Relaxed structures: InSb/AlSb on In0.375Al0.625Sb(001)

Each layer is strained to the substrate's lattice, and an alloy is one quasirandom cell.

Bulk InSb, strained in its (001) plane (InSb), relaxed in r2SCAN+rVV10:
{"group": "I-4m2", "cell": {"a": 4.455, "c": 6.772}, "sites": [["In", "2a", 0, 0, 0], ["Sb", "2d", 0, 0.5, 0.75]]}

A superlattice of the two layers (6 Al, 6 In and 12 Sb atoms), relaxed in r2SCAN:
24
Lattice="4.4548 0 0 0 4.4548 0 0 0 38.4011" pbc="T T T"
In 0 0 0.889
Sb 2.227 0 2.579
In 2.227 2.227 4.271
Sb 0 2.227 5.964
In 0 0 7.657
Sb 2.227 0 9.351
In 2.227 2.227 11.045
Sb 0 2.227 12.74
In 0 0 14.435
Sb 2.227 0 16.13
In 2.227 2.227 17.823
Sb 0 2.227 19.532
Al 0 0 21.021
Sb 2.227 0 22.532
Al 2.227 2.227 24.041
Sb 0 2.227 25.55
Al 0 0 27.057
Sb 2.227 0 28.565
Al 2.227 2.227 30.072
Sb 0 2.227 31.578
Al 0 0 33.084
Sb 2.227 0 34.59
Al 2.227 2.227 36.098
Sb 0 2.227 37.584
